Relaxed structures from a DFT study of the etch step CCl4(g) → CCl3 (near the surface, with no covalent bond to it) + Cl (on 1 Hf), where the CCl3 is held as a cation (CCl4 breaking its C-Cl bond) on bare monoclinic HfO2(-111)

They can include metastable forms and reference structures, such as a clean host or a free molecule. Learned potentials proposed many of the starting structures, and made any amorphous part.

A slab (CCl4Hf36O72), relaxed in r2SCAN+rVV10 with the first 36 atoms held:
113
Lattice="11.8704 0 0 -4.9449 11.0328 0 0 0 25" pbc="T T F"
O 7.925 3.174 6
O 2.319 6.852 6
O -3.286 10.529 6
O 10.59 0.415 6.448
O 4.985 4.093 6.448
O -0.62 7.771 6.448
O 4.385 0.5 6.553
O -1.22 4.177 6.553
O 5.045 7.855 6.553
O 8.164 0.628 6.949
Hf 9.442 2.306 6.904
O 2.559 4.306 6.949
Hf 3.837 5.984 6.904
O -3.046 7.983 6.949
Hf -1.768 9.662 6.904
O 1.771 1.988 7.136
O 8.036 5.665 7.136
O 2.431 9.343 7.136
Hf 3.791 2.556 7.16
Hf -1.815 6.234 7.16
Hf 4.451 9.911 7.16
Hf 6.25 0.095 7.445
Hf 0.579 0.316 7.425
Hf 0.645 3.773 7.445
Hf 6.844 3.994 7.425
Hf 6.91 7.45 7.445
Hf 1.239 7.671 7.425
O 5.826 2.099 7.943
O 0.221 5.776 7.943
O 6.486 9.454 7.943
O -0.571 2.208 8.154
O 5.695 5.886 8.154
O 0.089 9.564 8.154
O 8.513 3.061 8.492
O 2.908 6.738 8.492
O -2.697 10.416 8.492
O 3.736 2.897 9.128
O -1.868 6.57 9.131
O 4.398 10.254 9.131
O 6.638 0.181 9.497
O 1.031 3.86 9.496
O 7.298 7.536 9.496
O 0.226 0.263 9.733
O 6.491 3.941 9.734
O 0.887 7.618 9.733
Hf 5.486 2.025 10.038
Hf -0.118 5.699 10.032
Hf 6.145 9.38 10.031
O 4.215 0.428 10.193
O -1.393 4.108 10.197
O 4.872 7.788 10.183
Hf -0.285 2.241 10.272
Hf 5.978 5.918 10.273
Hf 0.374 9.595 10.272
Hf 8.537 3.532 10.504
Hf 2.935 7.22 10.498
Hf -2.67 10.894 10.498
O 9.648 1.67 10.581
O 4.041 5.352 10.586
O -1.568 9.024 10.573
Hf 8.369 0.082 10.745
Hf 2.771 3.754 10.743
Hf -2.838 7.434 10.739
O 1.762 1.839 11.044
O 8.029 5.512 11.045
O 2.424 9.197 11.044
O 7.224 1.918 11.28
O 1.616 5.598 11.279
O -3.991 9.273 11.277
O 4.497 2.874 11.636
O -1.088 6.562 11.645
O 5.173 10.234 11.646
O -0.248 2.738 12.277
O 6.017 6.438 12.271
O 0.397 10.066 12.28
O 8.837 3.562 12.631
O 3.222 7.254 12.618
O -2.381 10.918 12.614
O 8.033 0.014 12.839
O 2.436 3.689 12.842
O -3.174 7.361 12.829
Hf 1.412 1.786 13.344
Hf 7.676 5.464 13.329
Hf 2.004 5.694 13.329
Hf 2.072 9.146 13.345
Hf -3.598 9.361 13.328
Hf 7.605 2.012 13.351
O 6.465 3.805 13.513
O 0.223 0.116 13.624
Hf 4.455 3.22 13.622
Hf -1.142 6.905 13.614
O 0.879 7.476 13.638
Hf 5.131 10.581 13.612
O 5.674 1.477 13.788
O 0.094 5.162 13.841
Hf -1.178 3.482 13.864
Hf 5.079 7.162 13.863
O 6.366 8.835 13.86
Hf -0.532 10.832 13.863
O 9.516 1.591 14.213
O 3.859 5.307 14.243
O -1.74 8.958 14.233
O 3.257 1.67 14.322
O -2.338 5.367 14.323
O 3.931 9.044 14.326
O 0.335 2.606 14.773
O 6.584 6.258 14.766
O 0.991 9.965 14.771
Cl 7.646 2.147 16.272
Cl 5.172 3.743 16.398
Cl 5.173 0.952 17.235
C 6.1 2.436 17.181
Cl 6.531 2.957 18.806

A slab (CCl4Hf36O72), relaxed in r2SCAN+rVV10 with the first 36 atoms held:
113
Lattice="11.8704 0 0 -4.9449 11.0328 0 0 0 25" pbc="T T F"
O 7.925 3.174 6
O 2.319 6.852 6
O -3.286 10.529 6
O 10.59 0.415 6.448
O 4.985 4.093 6.448
O -0.62 7.771 6.448
O 4.385 0.5 6.553
O -1.22 4.177 6.553
O 5.045 7.855 6.553
O 8.164 0.628 6.949
Hf 9.442 2.306 6.904
O 2.559 4.306 6.949
Hf 3.837 5.984 6.904
O -3.046 7.983 6.949
Hf -1.768 9.662 6.904
O 1.771 1.988 7.136
O 8.036 5.665 7.136
O 2.431 9.343 7.136
Hf 3.791 2.556 7.16
Hf -1.815 6.234 7.16
Hf 4.451 9.911 7.16
Hf 6.25 0.095 7.445
Hf 0.579 0.316 7.425
Hf 0.645 3.773 7.445
Hf 6.844 3.994 7.425
Hf 6.91 7.45 7.445
Hf 1.239 7.671 7.425
O 5.826 2.099 7.943
O 0.221 5.776 7.943
O 6.486 9.454 7.943
O -0.571 2.208 8.154
O 5.695 5.886 8.154
O 0.089 9.564 8.154
O 8.513 3.061 8.492
O 2.908 6.738 8.492
O -2.697 10.416 8.492
O 3.734 2.89 9.13
O -1.871 6.563 9.131
O 4.394 10.239 9.131
O 6.636 0.179 9.497
O 1.031 3.859 9.5
O 7.293 7.537 9.497
O 0.225 0.26 9.731
O 6.489 3.94 9.733
O 0.886 7.615 9.732
Hf 5.486 2.022 10.029
Hf -0.118 5.701 10.035
Hf 6.145 9.376 10.033
O 4.218 0.428 10.208
O -1.385 4.105 10.218
O 4.873 7.784 10.209
Hf -0.287 2.233 10.274
Hf 5.978 5.917 10.279
Hf 0.372 9.591 10.274
Hf 8.538 3.536 10.498
Hf 2.932 7.211 10.504
Hf -2.672 10.892 10.499
O 9.637 1.667 10.562
O 4.038 5.347 10.579
O -1.572 9.027 10.568
Hf 8.371 0.074 10.74
Hf 2.764 3.753 10.747
Hf -2.841 7.433 10.741
O 1.763 1.835 11.042
O 8.03 5.513 11.041
O 2.42 9.189 11.043
O 7.22 1.918 11.275
O 1.62 5.598 11.287
O -3.991 9.273 11.281
O 4.514 2.883 11.636
O -1.088 6.586 11.631
O 5.183 10.249 11.643
O -0.283 2.649 12.291
O 6.015 6.399 12.286
O 0.388 10.04 12.291
O 8.824 3.563 12.618
O 3.2 7.254 12.641
O -2.395 10.924 12.622
O 2.405 3.66 12.833
O -3.176 7.353 12.832
O 3.082 11.028 12.824
Hf 7.608 1.995 13.328
Hf 2.009 5.67 13.348
Hf 2.062 9.128 13.35
Hf -3.604 9.357 13.335
Hf 1.41 1.774 13.355
Hf 7.67 5.457 13.352
Hf 4.469 3.208 13.603
Hf -1.146 6.887 13.604
Hf 5.124 10.579 13.614
O 0.223 0.108 13.686
O 6.495 3.776 13.652
O 0.053 5.125 13.711
O 0.875 7.445 13.683
O 5.699 1.452 13.82
O 6.35 8.823 13.823
Hf -1.204 3.467 13.853
Hf 5.075 7.141 13.881
Hf -0.534 10.814 13.878
O 3.953 5.232 14.089
O 9.465 1.592 14.231
O -1.745 8.956 14.232
O 3.266 1.673 14.335
O -2.34 5.356 14.337
O 3.925 9.062 14.331
O 0.335 2.64 14.785
O 6.6 6.279 14.783
O 0.987 9.949 14.783
Cl 1.807 4.616 16.235
Cl 3.281 7.153 16.432
Cl 4.564 4.637 17.165
C 3.044 5.522 17.165
Cl 2.465 5.741 18.814

A slab (CCl4Hf36O72), relaxed in r2SCAN+rVV10 with the first 36 atoms held:
113
Lattice="11.8704 0 0 -4.9449 11.0328 0 0 0 25" pbc="T T F"
O 7.925 3.174 6
O 2.319 6.852 6
O -3.286 10.529 6
O 10.59 0.415 6.448
O 4.985 4.093 6.448
O -0.62 7.771 6.448
O 4.385 0.5 6.553
O -1.22 4.177 6.553
O 5.045 7.855 6.553
O 8.164 0.628 6.949
Hf 9.442 2.306 6.904
O 2.559 4.306 6.949
Hf 3.837 5.984 6.904
O -3.046 7.983 6.949
Hf -1.768 9.662 6.904
O 1.771 1.988 7.136
O 8.036 5.665 7.136
O 2.431 9.343 7.136
Hf 3.791 2.556 7.16
Hf -1.815 6.234 7.16
Hf 4.451 9.911 7.16
Hf 6.25 0.095 7.445
Hf 0.579 0.316 7.425
Hf 0.645 3.773 7.445
Hf 6.844 3.994 7.425
Hf 6.91 7.45 7.445
Hf 1.239 7.671 7.425
O 5.826 2.099 7.943
O 0.221 5.776 7.943
O 6.486 9.454 7.943
O -0.571 2.208 8.154
O 5.695 5.886 8.154
O 0.089 9.564 8.154
O 8.513 3.061 8.492
O 2.908 6.738 8.492
O -2.697 10.416 8.492
O 3.737 2.895 9.13
O -1.866 6.574 9.128
O 4.397 10.248 9.13
O 6.637 0.182 9.496
O 1.033 3.86 9.497
O 7.296 7.538 9.497
O 0.225 0.264 9.732
O 6.49 3.942 9.734
O 0.886 7.617 9.736
Hf 5.486 2.025 10.031
Hf -0.117 5.7 10.032
Hf 6.146 9.38 10.032
O 4.212 0.431 10.186
O -1.391 4.107 10.186
O 4.874 7.786 10.199
Hf -0.287 2.241 10.274
Hf 5.977 5.92 10.282
Hf 0.374 9.596 10.273
Hf 8.539 3.541 10.497
Hf 2.934 7.213 10.505
Hf -2.67 10.896 10.5
O 9.645 1.671 10.579
O 4.037 5.348 10.579
O -1.563 9.025 10.585
Hf 8.372 0.081 10.739
Hf 2.765 3.755 10.743
Hf -2.839 7.434 10.736
O 1.76 1.838 11.042
O 8.027 5.518 11.037
O 2.425 9.192 11.043
O 7.221 1.922 11.274
O 1.617 5.596 11.284
O -3.989 9.277 11.276
O 4.513 2.88 11.642
O -1.103 6.542 11.638
O 5.178 10.242 11.641
O -0.255 2.739 12.281
O 6.005 6.4 12.291
O 0.411 10.109 12.272
O 8.831 3.572 12.615
O 3.23 7.249 12.636
O -2.382 10.927 12.62
O 8.036 0.012 12.825
O 2.42 3.681 12.83
O -3.177 7.363 12.825
Hf 1.414 1.789 13.347
Hf 7.613 2.01 13.327
Hf 7.684 5.459 13.332
Hf 2.013 5.683 13.338
Hf 2.074 9.145 13.331
Hf -3.599 9.362 13.327
O 0.857 7.484 13.544
O 0.22 0.118 13.626
Hf 4.468 3.226 13.61
O 6.489 3.792 13.624
Hf -1.144 6.908 13.602
Hf 5.126 10.587 13.609
O 5.706 1.477 13.852
Hf -1.182 3.482 13.873
O 0.105 5.17 13.879
Hf 5.08 7.157 13.899
O 6.36 8.834 13.85
Hf -0.523 10.835 13.867
O 9.476 1.609 14.228
O 3.897 5.249 14.189
O -1.736 8.957 14.222
O 3.271 1.686 14.324
O -2.331 5.36 14.317
O 3.929 9.061 14.307
O 0.331 2.602 14.775
O 6.632 6.278 14.775
O 0.987 9.947 14.768
Cl 1.932 7.099 16.436
Cl 4.822 7.018 16.787
C 3.281 7.599 17.496
Cl 3.296 9.348 17.632
Cl 3.081 6.857 19.084
